Relaxed point defects in Ti7Sn3O20 (Cmmm)

Each is one defect in a periodic cell, named by the atoms that it adds and removes. Nearby atoms may have rearranged, and its site needn't be the most stable one. Unless it was free, the lattice is the bulk crystal's, which may come from another functional.

Pb in place of one Sn atom (O80PbSn11Ti28, charge +1, atomic moments summing to 0.9 μB), loosely relaxed in r2SCAN:
120
Lattice="6.5727 -6.5723 0 -6.5727 -6.5723 0 0 0 -15.1533" pbc="T T T"
Ti -0.039 -6.574 -15.15
O 4.568 -6.585 -15.151
O 1.273 -3.284 -15.151
O -1.281 -9.873 -15.147
O 1.28 -9.863 -15.145
Ti 3.285 -9.85 -15.138
O -4.587 -6.572 -15.146
O -1.997 -6.562 -15.145
O 2.018 -6.589 -15.149
O -0.008 -11.843 -13.695
Ti -0.01 -9.882 -13.678
O -3.277 -8.551 -13.747
O 3.29 -8.562 -13.679
O 0.001 -7.904 -13.722
Ti -3.351 -6.578 -13.708
Ti 3.326 -6.606 -13.728
O 0.015 -5.268 -13.724
O -3.3 -4.608 -13.717
O 3.28 -4.622 -13.734
Ti -0.027 -3.288 -13.68
O -0.029 -1.317 -13.697
O -4.523 -6.587 -12.184
O -2.035 -6.578 -12.196
Sn 0.004 -6.6 -12.152
O 2.056 -6.582 -12.166
O -1.272 -3.345 -12.152
O 1.217 -3.275 -12.165
Sn 3.28 -3.305 -12.19
O -1.235 -9.897 -12.131
O 1.231 -9.882 -12.138
Sn -6.56 -6.58 -12.1
O 4.534 -6.544 -12.127
Sn -3.305 -3.339 -12.102
O -3.289 -8.564 -10.678
Ti -3.193 -6.585 -10.713
Ti 3.246 -6.614 -10.722
Ti -0.009 -3.339 -10.661
Ti 0.011 -9.856 -10.631
O 3.268 -8.527 -10.571
O 0.112 -7.911 -10.572
O 0.057 -5.281 -10.609
O 3.244 -4.601 -10.597
O 0.124 -11.862 -10.483
O -3.384 -4.648 -10.504
O -0.052 -1.345 -10.545
O -1.823 -6.597 -9.433
O -1.38 -9.803 -9.159
O 4.603 -6.516 -9.165
O 1.226 -3.451 -9.199
O -1.371 -3.31 -9.166
Ti 3.218 -3.305 -9.243
O 1.28 -9.808 -9.131
Ti 3.257 -9.798 -9.063
O -4.521 -6.996 -9.119
Ti 0.118 -6.578 -9.113
Ti 6.469 -6.634 -9.079
O 2.023 -6.513 -9.125
O -4.023 -8.15 -8.336
O 0.045 -11.918 -7.592
Sn -0.059 -9.86 -7.572
O 3.297 -8.546 -7.564
O -0.042 -7.785 -7.563
Sn 3.351 -6.471 -7.564
O -0.109 -5.364 -7.561
O -3.357 -4.419 -7.571
O 3.289 -4.326 -7.583
Sn -0.033 -3.3 -7.583
O -0.067 -1.248 -7.559
Pb -2.775 -6.497 -7.468
Ti 3.239 -9.827 -6.078
Ti -6.429 -6.563 -6.065
O -1.375 -9.793 -5.995
O 1.285 -9.828 -6.006
Ti 0.15 -6.576 -6.007
O 2.031 -6.496 -6.013
O 4.617 -6.492 -5.971
O -1.335 -3.304 -5.975
O 1.324 -3.264 -6.034
O -4.569 -6.578 -5.917
Ti 3.245 -3.441 -5.863
O -1.782 -6.579 -5.588
O 0.011 -11.807 -4.599
O -3.332 -8.56 -4.596
O 3.279 -8.531 -4.573
O 0.146 -7.899 -4.565
O 0.129 -5.217 -4.565
O -3.331 -4.586 -4.593
O -0.006 -1.31 -4.597
Ti 0.009 -9.852 -4.488
Ti 3.409 -6.662 -4.487
Ti -3.311 -6.546 -4.465
O 3.269 -4.623 -4.509
Ti -0.022 -3.277 -4.506
O 1.232 -9.882 -2.992
Sn -3.291 -9.804 -2.971
O -1.248 -9.826 -3.007
Sn -6.555 -6.564 -3.023
Sn 0.018 -6.56 -3.017
O 2.074 -6.576 -2.997
O 4.549 -6.581 -2.998
Sn -3.291 -3.303 -3.011
O -1.243 -3.301 -3.017
O 1.238 -3.244 -2.981
O -4.521 -6.575 -2.947
O -2.029 -6.572 -2.935
Ti -0.001 -9.856 -1.451
Ti 3.222 -6.576 -1.48
Ti -3.254 -6.548 -1.466
Ti 0.01 -3.283 -1.466
O -0.014 -11.831 -1.434
O -3.284 -8.528 -1.395
O 3.285 -8.549 -1.442
O 0.017 -7.886 -1.437
O 0.02 -5.254 -1.432
O -3.29 -4.597 -1.421
O 3.288 -4.599 -1.442
O -0.013 -1.311 -1.434
O -1.294 -3.286 0
Ti 3.27 -3.302 -0.002
Ti -0.009 -0.008 0

Pb in place of one Sn atom (O80PbSn11Ti28, charge -1, atomic moments summing to 0.9 μB), loosely relaxed in r2SCAN:
120
Lattice="6.5727 -6.5723 0 -6.5727 -6.5723 0 0 0 -15.1533" pbc="T T T"
O 0.009 -11.777 -13.875
O 0.008 -1.371 -13.875
Ti 0.002 -9.851 -13.695
O -3.268 -8.551 -13.718
O 3.281 -8.549 -13.718
O 0.007 -7.89 -13.724
Ti -3.25 -6.583 -13.679
Ti 3.263 -6.582 -13.679
O 0.007 -5.259 -13.724
O -3.268 -4.595 -13.719
O 3.281 -4.595 -13.719
Ti 0.003 -3.295 -13.694
O -1.228 -9.891 -12.152
O -2.001 -6.574 -12.151
O 2.013 -6.574 -12.15
O 4.412 -6.574 -12.151
O -1.228 -3.258 -12.152
Sn -3.279 -9.861 -12.125
O 1.24 -9.89 -12.149
Pb -6.569 -6.573 -12.104
O -4.399 -6.574 -12.149
Sn 0.006 -6.574 -12.128
Sn -3.28 -3.286 -12.125
O 1.24 -3.258 -12.149
Ti 0.01 -9.849 -10.624
O -3.274 -8.544 -10.552
O 3.287 -8.543 -10.551
Ti -3.268 -6.572 -10.622
Ti 3.276 -6.572 -10.625
O -3.274 -4.604 -10.553
O 3.287 -4.605 -10.552
Ti 0.009 -3.296 -10.624
O 0.007 -7.895 -10.548
O 0.007 -5.254 -10.548
O 0.007 -11.758 -10.378
O 0.007 -1.389 -10.379
Ti -3.277 -9.857 -9.084
O -1.322 -9.821 -9.137
O 1.331 -9.821 -9.14
O -4.574 -6.574 -9.149
O -1.949 -6.574 -9.139
Ti 0.004 -6.572 -9.083
O 1.964 -6.574 -9.141
O 4.59 -6.574 -9.147
Ti -3.278 -3.286 -9.084
O -1.322 -3.327 -9.137
O 1.331 -3.327 -9.141
Ti 0.001 0 -9.07
Sn 0.008 -9.858 -7.57
O -3.295 -8.623 -7.57
O 3.306 -8.623 -7.57
O 0.007 -7.808 -7.568
Sn -3.275 -6.573 -7.566
Sn 3.289 -6.573 -7.567
O 0.007 -5.339 -7.569
O -3.294 -4.524 -7.569
O 3.306 -4.523 -7.569
Sn 0.008 -3.29 -7.57
O 0.007 -11.902 -7.533
O 0.007 -1.245 -7.533
Ti -3.281 -9.861 -6.065
Ti -6.561 -6.575 -6.063
Ti 0.009 -6.575 -6.066
Ti -3.281 -3.288 -6.065
O -1.313 -9.85 -5.994
O 1.326 -9.849 -5.992
O -4.595 -6.573 -5.989
O -1.962 -6.573 -5.992
O 1.972 -6.573 -5.995
O 4.605 -6.573 -5.986
O -1.314 -3.297 -5.994
O 1.326 -3.297 -5.992
O 0.006 -11.816 -4.602
O -3.283 -8.537 -4.604
O 3.294 -8.537 -4.604
O 0.006 -7.892 -4.607
O 0.006 -5.254 -4.606
O -3.283 -4.608 -4.604
O 3.295 -4.607 -4.604
O 0.006 -1.329 -4.603
Ti 0.004 -9.857 -4.519
Ti -3.273 -6.574 -4.51
Ti 3.295 -6.574 -4.515
Ti 0.004 -3.291 -4.519
Sn -6.567 -6.574 -3.054
Sn -3.281 -9.858 -3.041
O -1.236 -9.846 -3.021
O 1.247 -9.847 -3.021
O -4.514 -6.573 -3.015
O -2.039 -6.573 -3.018
Sn 0.006 -6.574 -3.04
O 2.051 -6.573 -3.014
O 4.525 -6.573 -3.019
Sn -3.281 -3.286 -3.04
O -1.236 -3.3 -3.021
O 1.247 -3.299 -3.021
O 0.007 -11.823 -1.495
Ti 0.007 -9.864 -1.484
O -3.29 -8.546 -1.455
O 3.304 -8.545 -1.456
O 0.007 -7.884 -1.458
Ti -3.293 -6.58 -1.469
Ti 3.29 -6.58 -1.475
O 0.007 -5.264 -1.458
O -3.29 -4.597 -1.454
O 3.304 -4.597 -1.455
Ti 0.006 -3.282 -1.484
O 0.007 -1.325 -1.495
O -1.282 -9.835 -0.027
O 1.295 -9.835 -0.028
O -4.539 -6.573 -0.012
O -1.98 -6.572 -0.023
Ti 0.001 -6.572 -0.019
O 1.997 -6.572 -0.025
O 4.556 -6.573 -0.012
Ti 6.565 -6.573 -0.028
Ti -3.282 -3.299 -0.011
O -1.282 -3.313 -0.027
O 1.295 -3.313 -0.028
Ti 3.29 -3.299 -0.011

Sb in place of one Sn atom (O80SbSn11Ti28, charge -1), loosely relaxed in r2SCAN:
120
Lattice="6.5727 -6.5723 0 -6.5727 -6.5723 0 0 0 -15.1533" pbc="T T T"
O -0.006 -11.835 -13.716
Ti -0.003 -9.864 -13.683
O -3.284 -8.551 -13.716
O 3.286 -8.551 -13.714
O 0.001 -7.894 -13.714
Ti -3.286 -6.577 -13.667
Ti 3.284 -6.578 -13.701
O 0.002 -5.264 -13.715
O -3.285 -4.608 -13.717
O 3.285 -4.607 -13.716
Ti -0.002 -3.29 -13.682
O -0.005 -1.322 -13.715
O -1.239 -9.869 -12.15
O 1.238 -9.862 -12.151
O -4.531 -6.578 -12.162
O -2.042 -6.578 -12.159
O 2.046 -6.578 -12.151
O 4.526 -6.578 -12.151
O -1.239 -3.29 -12.15
O 1.238 -3.296 -12.151
Sn 0.004 -6.578 -12.124
Sn -3.287 -3.293 -12.126
Sn 3.286 -3.296 -12.126
Sn -0.003 -0.006 -12.126
Ti 3.289 -6.578 -10.657
Ti 0.002 -9.862 -10.637
O -3.286 -8.543 -10.561
O 3.287 -8.544 -10.554
Ti -3.285 -6.576 -10.644
O -3.286 -4.617 -10.561
O 3.287 -4.615 -10.553
Ti 0 -3.29 -10.635
O 0.015 -1.322 -10.55
O 0.016 -11.834 -10.549
O -0.013 -7.895 -10.549
O -0.014 -5.261 -10.548
O -1.32 -9.866 -9.164
O 1.319 -9.862 -9.163
O 1.965 -6.579 -9.165
O 4.605 -6.579 -9.164
O -1.319 -3.289 -9.163
O 1.319 -3.293 -9.163
O -4.581 -6.577 -9.121
O -1.993 -6.577 -9.122
Ti 0.029 -6.576 -9.082
Ti 6.545 -6.575 -9.083
Ti -3.287 -3.288 -9.089
Ti 3.287 -3.292 -9.092
O -0.001 -11.906 -7.579
Sn -0.001 -9.862 -7.579
O -3.288 -8.588 -7.578
O 3.285 -8.624 -7.579
O -0.004 -7.82 -7.579
Sb -3.288 -6.578 -7.581
Sn 3.285 -6.574 -7.579
O 0 -5.334 -7.578
O -3.288 -4.568 -7.579
O 3.285 -4.53 -7.579
Sn 0 -3.29 -7.578
O 0.003 -1.247 -7.578
Ti 0.027 -6.576 -6.074
Ti 6.541 -6.578 -6.075
Ti -3.285 -3.288 -6.068
Ti 3.286 -3.293 -6.065
O -1.32 -9.866 -5.994
O 1.318 -9.862 -5.994
O -4.58 -6.577 -6.035
O -1.994 -6.577 -6.037
O 1.965 -6.579 -5.993
O 4.605 -6.579 -5.993
O -1.32 -3.29 -5.995
O 1.318 -3.294 -5.993
O 0.011 -11.833 -4.609
O -3.287 -8.542 -4.598
O 3.285 -8.544 -4.604
O -0.018 -7.895 -4.608
O -0.019 -5.262 -4.609
O -3.287 -4.617 -4.596
O 3.285 -4.615 -4.604
O 0.011 -1.323 -4.608
Ti 0.001 -9.863 -4.523
Ti -3.289 -6.576 -4.513
Ti 3.282 -6.578 -4.501
Ti -0.001 -3.291 -4.521
O -1.239 -9.868 -3.007
O 1.238 -9.862 -3.008
O -4.532 -6.577 -2.999
O -2.042 -6.578 -2.995
Sn 0.002 -6.578 -3.032
O 2.046 -6.578 -3.008
O 4.526 -6.578 -3.007
Sn -3.287 -3.293 -3.032
O -1.239 -3.289 -3.007
O 1.238 -3.296 -3.008
Sn 3.286 -3.296 -3.032
Sn -0.004 -0.005 -3.033
Ti -0.002 -9.863 -1.477
Ti -3.286 -6.577 -1.491
Ti 3.289 -6.578 -1.457
Ti -0.002 -3.292 -1.475
O -0.003 -11.836 -1.443
O -3.289 -8.551 -1.443
O 3.286 -8.551 -1.444
O 0.004 -7.895 -1.443
O 0.005 -5.263 -1.442
O -3.29 -4.608 -1.441
O 3.286 -4.607 -1.443
O -0.002 -1.321 -1.444
O -1.285 -9.861 -0.003
O 1.284 -9.867 -0.001
Ti -6.534 -6.578 -0.004
O -4.577 -6.58 0.001
O -1.996 -6.58 -0.006
Ti -0.037 -6.578 -0.001
O 2.006 -6.58 -0.003
O 4.565 -6.58 -0.002
Ti -3.29 -3.292 -0.002
O -1.285 -3.295 -0.003
O 1.284 -3.289 -0.001
Ti 3.283 -3.286 -0.002

Sb in place of one Sn atom (O80SbSn11Ti28, atomic moments summing to 0.9 μB), loosely relaxed in r2SCAN:
120
Lattice="6.5727 -6.5723 0 -6.5727 -6.5723 0 0 0 -15.1533" pbc="T T T"
O 0.001 -11.831 -13.713
Ti -0.001 -9.859 -13.683
O -3.285 -8.545 -13.714
O 3.287 -8.544 -13.712
O -0.001 -7.884 -13.712
Ti -3.283 -6.571 -13.689
Ti 3.286 -6.572 -13.687
O 0 -5.259 -13.712
O -3.285 -4.599 -13.714
O 3.286 -4.6 -13.712
Ti -0.001 -3.286 -13.677
O 0.001 -1.313 -13.713
Sn -3.286 -9.854 -12.124
O -1.238 -9.864 -12.147
O 1.239 -9.852 -12.147
Sn -6.571 -6.572 -12.122
O -4.527 -6.572 -12.146
O -2.045 -6.572 -12.147
Sn -0.001 -6.572 -12.121
O 2.047 -6.572 -12.147
O 4.526 -6.572 -12.147
Sn -3.286 -3.29 -12.124
O -1.238 -3.28 -12.147
O 1.239 -3.291 -12.146
Ti -3.287 -6.571 -10.661
Ti 3.288 -6.57 -10.651
Ti 0.001 -9.859 -10.637
O -3.284 -8.532 -10.555
O -3.284 -4.612 -10.555
O 3.287 -4.605 -10.551
Ti 0.001 -3.287 -10.632
O 0.018 -11.828 -10.546
O 3.288 -8.54 -10.55
O -0.016 -7.887 -10.545
O -0.016 -5.255 -10.547
O 0.018 -1.315 -10.545
O -1.318 -9.859 -9.16
O 1.32 -9.857 -9.161
O 1.968 -6.572 -9.161
O 4.606 -6.572 -9.159
O -1.317 -3.285 -9.159
O 1.319 -3.286 -9.161
Ti -3.284 -9.856 -9.093
O -4.571 -6.572 -9.094
O -1.999 -6.572 -9.094
Ti 0.021 -6.574 -9.084
Ti 6.552 -6.572 -9.084
Ti -3.286 -3.285 -9.094
O -0.004 -11.904 -7.579
Sn 0.002 -9.858 -7.58
O -3.286 -8.57 -7.579
O 3.286 -8.628 -7.579
O 0.009 -7.812 -7.58
Sb -3.286 -6.572 -7.581
Sn 3.284 -6.572 -7.58
O 0.009 -5.332 -7.578
O -3.286 -4.574 -7.578
O 3.286 -4.515 -7.577
Sn 0.002 -3.286 -7.578
O -0.004 -1.24 -7.578
O -4.566 -6.572 -6.062
O -1.997 -6.572 -6.068
Ti 0.009 -6.57 -6.073
Ti 6.546 -6.572 -6.074
Ti -3.28 -3.287 -6.064
Ti 3.289 -3.289 -6.063
O -1.319 -9.858 -5.999
O 1.317 -9.857 -5.996
O 1.97 -6.572 -5.994
O 4.609 -6.572 -6.001
O -1.32 -3.285 -5.999
O 1.318 -3.286 -5.995
O 0.018 -11.828 -4.612
O -3.285 -8.529 -4.601
O 3.287 -8.539 -4.607
O -0.018 -7.888 -4.611
O -0.018 -5.257 -4.613
O -3.286 -4.612 -4.603
O 3.288 -4.603 -4.608
O 0.018 -1.316 -4.612
Ti 0.004 -9.857 -4.526
Ti -3.292 -6.573 -4.497
Ti 3.276 -6.574 -4.511
Ti 0.004 -3.285 -4.519
Sn -3.285 -9.855 -3.035
O -1.238 -9.864 -3.009
O 1.24 -9.852 -3.012
O -4.528 -6.571 -3.012
O -2.045 -6.571 -3.008
Sn -0.002 -6.572 -3.036
O 2.047 -6.571 -3.014
O 4.526 -6.571 -3.009
Sn 6.571 -6.571 -3.037
Sn -3.284 -3.289 -3.035
O -1.238 -3.28 -3.009
O 1.239 -3.291 -3.013
Ti -0.002 -9.858 -1.482
Ti -3.284 -6.572 -1.473
Ti 3.293 -6.572 -1.475
Ti -0.002 -3.286 -1.472
O 0.003 -11.831 -1.445
O -3.286 -8.544 -1.444
O 3.287 -8.544 -1.446
O 0 -7.885 -1.445
O 0 -5.259 -1.445
O -3.287 -4.599 -1.444
O 3.287 -4.6 -1.445
O 0.002 -1.311 -1.446
O -1.281 -9.859 -0.003
O 1.283 -9.857 -0.001
Ti 3.282 -9.856 -0.002
Ti -6.567 -6.572 -0.002
O -4.568 -6.572 -0.001
O -2.004 -6.572 -0.002
Ti 0.005 -6.572 -0.002
O 2.006 -6.572 -0.002
O 4.567 -6.572 -0.003
O -1.281 -3.285 -0.003
O 1.283 -3.286 -0.002
Ti 3.284 -3.288 -0.002

Sb in place of one Sn atom (O80SbSn11Ti28, charge +1), loosely relaxed in r2SCAN:
120
Lattice="6.5727 -6.5723 0 -6.5727 -6.5723 0 0 0 -15.1533" pbc="T T T"
Ti -3.288 -3.298 -15.151
O -1.275 -9.874 -15.141
O 1.276 -9.873 -15.144
O -2.006 -6.573 -15.143
O 2.01 -6.573 -15.147
O -1.276 -3.274 -15.142
O 1.277 -3.275 -15.142
Ti -0.004 -9.842 -13.679
O -3.291 -8.543 -13.71
O 3.29 -8.542 -13.711
O 0.002 -7.886 -13.707
Ti -3.28 -6.581 -13.698
Ti 3.282 -6.58 -13.702
O 0.002 -5.262 -13.707
O -3.291 -4.599 -13.713
O 3.291 -4.601 -13.712
Ti -0.002 -3.302 -13.679
O 0.002 -11.869 -13.64
O 0.003 -1.281 -13.639
O -1.238 -9.853 -12.151
O -2.068 -6.573 -12.152
O 1.24 -9.852 -12.147
O -4.581 -6.574 -12.144
Sn -0.003 -6.574 -12.122
O 2.069 -6.574 -12.148
O 4.583 -6.575 -12.148
Sn -3.285 -3.287 -12.123
O -1.238 -3.296 -12.15
O 1.239 -3.297 -12.147
Sn 3.288 -3.288 -12.123
Sb 0 -0.001 -12.123
O 0 -11.864 -10.631
Ti 0.006 -9.837 -10.648
O -3.285 -8.538 -10.554
O 3.287 -8.537 -10.553
O 0.001 -7.897 -10.559
Ti -3.288 -6.571 -10.628
Ti 3.277 -6.57 -10.634
O 0.001 -5.255 -10.558
O -3.285 -4.611 -10.555
O 3.288 -4.613 -10.555
Ti 0.004 -3.304 -10.647
O 0.001 -1.29 -10.633
O -1.312 -9.881 -9.172
O 1.31 -9.88 -9.174
O -4.609 -6.575 -9.168
O -1.971 -6.575 -9.166
O 1.976 -6.575 -9.171
O 4.618 -6.575 -9.163
O -1.311 -3.269 -9.172
O 1.31 -3.269 -9.175
Ti -3.281 -9.857 -9.092
Ti -0.004 -6.569 -9.079
Ti 6.566 -6.57 -9.063
Ti -3.282 -3.285 -9.093
O 0.002 -11.913 -7.593
Sn 0.001 -9.858 -7.584
O -3.28 -8.624 -7.584
O 3.28 -8.624 -7.584
O 0.001 -7.808 -7.584
Sn -3.293 -6.573 -7.579
Sn 3.291 -6.573 -7.582
O 0.002 -5.339 -7.587
O -3.281 -4.523 -7.582
O 3.28 -4.523 -7.582
Sn 0.001 -3.288 -7.584
O 0.001 -1.234 -7.592
Ti -6.567 -6.575 -6.053
Ti 0 -6.576 -6.063
Ti -3.286 -3.289 -6.068
Ti 3.286 -3.288 -6.067
O -1.314 -9.862 -6
O 1.314 -9.862 -5.999
O -4.607 -6.574 -5.999
O -1.969 -6.573 -5.998
O 1.97 -6.573 -5.999
O 4.605 -6.573 -5.999
O -1.314 -3.285 -6
O 1.314 -3.284 -5.999
O 0 -11.827 -4.605
O -3.286 -8.538 -4.604
O 3.286 -8.538 -4.603
O 0 -7.893 -4.604
O 0.001 -5.253 -4.603
O -3.286 -4.607 -4.604
O 3.285 -4.607 -4.603
O -0.001 -1.32 -4.605
Ti -0.001 -9.859 -4.524
Ti -3.276 -6.573 -4.521
Ti 3.286 -6.574 -4.532
Ti 0 -3.291 -4.524
O -1.236 -9.864 -3.004
O 1.236 -9.864 -3.003
O -4.527 -6.574 -3.002
O -2.049 -6.573 -3.011
Sn -0.002 -6.573 -3.032
O 2.048 -6.573 -3.007
O 4.527 -6.573 -3.006
Sn -3.286 -3.286 -3.031
O -1.236 -3.283 -3.002
O 1.236 -3.283 -3.003
Sn 3.287 -3.286 -3.031
Sn 0 -0.002 -3.036
Ti 0.002 -9.851 -1.48
Ti -3.302 -6.579 -1.481
Ti 3.285 -6.579 -1.497
Ti 0 -3.292 -1.479
O 0 -11.839 -1.428
O -3.28 -8.545 -1.439
O 3.282 -8.543 -1.439
O 0 -7.887 -1.436
O 0 -5.261 -1.436
O -3.28 -4.598 -1.439
O 3.282 -4.6 -1.438
O 0.001 -1.309 -1.428
O -4.571 -6.572 -0.005
Ti -0.004 -6.571 -0.003
O 4.581 -6.573 -0.001
Ti 6.557 -6.57 -0.024
Ti 3.284 -3.296 0.002

N in place of one O atom (NO79Sn12Ti28, charge +1), loosely relaxed in r2SCAN:
120
Lattice="6.5727 -6.5723 0 -6.5727 -6.5723 0 0 0 -15.1533" pbc="T T T"
O -1.275 -3.29 -15.152
Ti -3.365 -6.566 -13.782
O 0.015 -11.834 -13.716
Ti -0.006 -9.861 -13.699
O -3.296 -8.537 -13.715
O 3.286 -8.537 -13.712
O 0.024 -7.892 -13.732
Ti 3.355 -6.569 -13.711
O 0.014 -5.267 -13.719
O -3.284 -4.592 -13.712
O 3.296 -4.599 -13.708
Ti -0.008 -3.282 -13.694
O 0.025 -1.312 -13.71
O -1.249 -9.848 -12.165
O -1.988 -6.574 -12.223
Sn 0.059 -6.595 -12.151
O 2.069 -6.57 -12.153
O 1.231 -9.86 -12.142
Sn -3.295 -9.838 -12.121
Sn 3.278 -9.849 -12.119
Sn -6.528 -6.572 -12.133
O 4.542 -6.58 -12.148
O -4.476 -6.548 -12.146
O -1.241 -3.281 -12.148
O 1.238 -3.324 -12.149
Ti -3.079 -6.552 -10.802
Ti -0.017 -9.95 -10.653
Ti 3.257 -6.561 -10.693
Ti 0.009 -3.378 -10.653
O -0.056 -11.852 -10.562
O 3.313 -8.519 -10.555
O -0.08 -7.887 -10.566
O -0.06 -5.287 -10.567
O -3.295 -4.634 -10.555
O 3.289 -4.598 -10.558
O 0.096 -1.33 -10.575
O -3.333 -8.484 -10.542
O -1.321 -9.875 -9.155
O 1.341 -9.806 -9.228
O 1.911 -6.577 -9.187
O -1.313 -3.267 -9.182
O 1.309 -3.322 -9.169
Ti -3.283 -9.848 -9.083
Ti 3.294 -9.845 -9.081
Ti 6.336 -6.769 -9.107
Ti -0.008 -6.669 -9.091
O -2.119 -6.572 -9.14
O 4.509 -6.543 -9.115
O -5.103 -5.959 -8.496
N 0.39 -12.027 -7.686
Sn 0.067 -9.91 -7.611
O -3.341 -8.583 -7.591
O 3.272 -8.596 -7.585
O -0.016 -7.847 -7.586
Sn 3.177 -6.548 -7.565
O -0.043 -5.388 -7.593
O 3.252 -4.502 -7.588
Sn 0.002 -3.36 -7.58
O -0.073 -1.321 -7.568
Sn -3.3 -6.522 -7.51
O -3.208 -4.468 -7.547
O -1.29 -9.926 -6.055
Ti -3.272 -9.832 -6.061
O 4.606 -6.514 -6.053
O 1.342 -9.83 -5.972
O -1.968 -6.575 -5.974
Ti -0.024 -6.595 -6.049
O 1.944 -6.576 -5.969
O -1.299 -3.294 -5.981
O 1.324 -3.307 -5.994
Ti -3.246 -3.245 -6.049
Ti -0.04 -0.054 -6.046
O -4.595 -6.627 -5.911
O -0.006 -11.842 -4.61
O -3.247 -8.553 -4.601
O 3.33 -8.511 -4.596
O -0.025 -7.908 -4.605
O -0.001 -5.268 -4.599
O -3.278 -4.598 -4.599
O 3.297 -4.604 -4.608
O 0.006 -1.34 -4.584
Ti 0.016 -9.881 -4.541
Ti -3.325 -6.553 -4.508
Ti 3.317 -6.547 -4.509
Ti 0.023 -3.312 -4.512
Sn -3.272 -9.863 -3.023
O -1.227 -9.871 -3.007
O 1.248 -9.859 -3.021
O -4.519 -6.577 -3
O -2.035 -6.575 -2.992
Sn 0.006 -6.592 -3.035
O 2.055 -6.571 -3.018
O 4.529 -6.558 -3.015
Sn -3.274 -3.276 -3.027
O -1.227 -3.297 -3.003
O 1.252 -3.297 -3.002
Sn 0.006 -0.006 -3.023
Ti 0.003 -9.855 -1.495
Ti -3.224 -6.575 -1.513
Ti 3.248 -6.575 -1.491
O 0.012 -5.269 -1.451
Ti 0.005 -3.292 -1.478
O 0.006 -11.836 -1.442
O -3.279 -8.544 -1.44
O 3.295 -8.535 -1.444
O 0.013 -7.891 -1.445
O -3.281 -4.598 -1.444
O 3.292 -4.606 -1.44
O 0 -1.318 -1.44
O -1.277 -9.86 -0.005
O 1.289 -9.864 -0.008
Ti 3.272 -9.863 0.001
O -4.574 -6.568 -0.023
O -2.003 -6.569 -0.006
Ti 0.015 -6.561 -0.001
O 2.021 -6.567 -0.007
O 4.583 -6.573 -0.004
Ti 6.553 -6.572 -0.016
O 1.285 -3.291 -0.002
Ti 3.286 -3.291 0.002

N in place of one O atom (NO79Sn12Ti28, charge +3), loosely relaxed in r2SCAN:
120
Lattice="6.5727 -6.5723 0 -6.5727 -6.5723 0 0 0 -15.1533" pbc="T T T"
O 1.284 -9.867 -15.141
O 2.033 -6.549 -15.136
O -1.268 -3.261 -15.142
O 1.278 -3.277 -15.131
Ti -3.3 -6.626 -13.754
Ti 3.347 -6.618 -13.759
O -0.029 -11.797 -13.72
Ti -0.017 -9.798 -13.731
O -3.317 -8.548 -13.697
O 3.287 -8.519 -13.715
O 0.034 -7.883 -13.739
O -0.014 -5.242 -13.693
O -3.22 -4.563 -13.695
O 3.322 -4.608 -13.71
Ti -0.023 -3.203 -13.673
O 0.037 -1.277 -13.674
O -4.469 -6.44 -12.253
O -2.003 -6.651 -12.224
Sn 0.032 -6.613 -12.16
O 2.066 -6.536 -12.155
Sn 0.078 -13.055 -12.136
O 1.22 -9.859 -12.131
O -1.281 -9.796 -12.095
Sn 3.286 -9.79 -12.132
O 4.593 -6.607 -12.062
O 1.235 -3.311 -12.124
Sn 3.258 -3.31 -12.146
O -1.224 -3.169 -12.073
Ti -3.147 -6.386 -10.792
Ti 0.004 -9.814 -10.661
Ti 3.24 -6.583 -10.724
O -0.081 -5.299 -10.585
O -3.304 -4.556 -10.561
O 3.294 -4.559 -10.554
Ti 0.029 -3.468 -10.611
O 0.051 -11.855 -10.481
O 3.23 -8.496 -10.539
O 0 -7.878 -10.544
O -3.636 -8.427 -10.376
O 0.649 -1.206 -10.4
N -4.616 -7.484 -9.917
O -1.356 -9.854 -9.161
O -2.062 -6.578 -9.185
O -1.309 -3.183 -9.206
O 1.296 -9.828 -9.148
O 4.543 -6.574 -9.124
O 1.941 -6.531 -9.144
O 1.296 -3.438 -9.119
Ti 3.245 -9.818 -9.046
Ti 0.028 -6.609 -9.028
Ti 6.324 -6.462 -8.989
Ti 3.282 -3.432 -8.986
O 0.041 -11.89 -7.593
Sn -0.029 -9.837 -7.572
O -3.315 -8.642 -7.569
O 3.275 -8.633 -7.571
O -0.03 -7.796 -7.577
O -0.07 -5.345 -7.575
O -3.324 -4.568 -7.639
Sn -0.033 -3.273 -7.571
O 0.031 -1.207 -7.606
Sn -3.177 -6.617 -7.522
Sn 3.212 -6.6 -7.532
O 3.297 -4.556 -7.519
O -1.327 -9.85 -5.988
O 1.312 -9.859 -6.014
Ti 3.259 -9.876 -6.026
O -4.577 -6.584 -6.038
O 1.943 -6.568 -5.967
O 4.609 -6.587 -6.015
Ti 0.01 -6.537 -6.011
O -1.331 -3.287 -5.995
O 1.296 -3.286 -5.995
Ti 3.239 -3.239 -5.998
Ti 0.022 -0.049 -6.007
O -1.95 -6.579 -5.941
O 0.014 -11.831 -4.617
O -3.303 -8.538 -4.581
O 3.284 -8.543 -4.622
O 0.003 -7.894 -4.597
O -0.003 -5.25 -4.58
O -3.299 -4.607 -4.597
O 3.287 -4.609 -4.593
O 0.013 -1.308 -4.595
Ti -0.019 -9.851 -4.527
Ti -3.299 -6.553 -4.493
Ti 3.331 -6.552 -4.511
Ti -0.018 -3.302 -4.488
Sn 0.004 -13.114 -3.011
O -1.239 -9.855 -3.011
O 1.239 -9.852 -3.01
Sn 3.284 -9.837 -3.022
O -4.522 -6.565 -3.011
O -2.041 -6.574 -3.019
Sn 0.01 -6.589 -3.016
O 2.058 -6.58 -3.017
O 4.532 -6.574 -3.013
O -1.242 -3.267 -3.005
O 1.235 -3.275 -3.008
Sn 3.282 -3.299 -3.008
Ti 0.013 -9.797 -1.5
Ti -3.253 -6.627 -1.503
Ti 3.256 -6.636 -1.503
O 0.021 -5.248 -1.453
O -3.277 -4.591 -1.451
Ti 0.012 -3.226 -1.459
O 0.002 -11.813 -1.433
O -3.289 -8.542 -1.437
O 3.284 -8.534 -1.435
O 0.021 -7.878 -1.429
O 3.283 -4.604 -1.434
O 0.013 -1.297 -1.437
Ti 0.021 -13.069 -0.011
O -1.287 -9.836 -0.002
O -1.984 -6.556 -0.035
O 4.59 -6.577 -0.012
O -4.558 -6.549 -0.024
Ti -0.002 -6.457 -0.001
Ti -3.29 -3.388 0
Ti 3.282 -3.367 -0.007
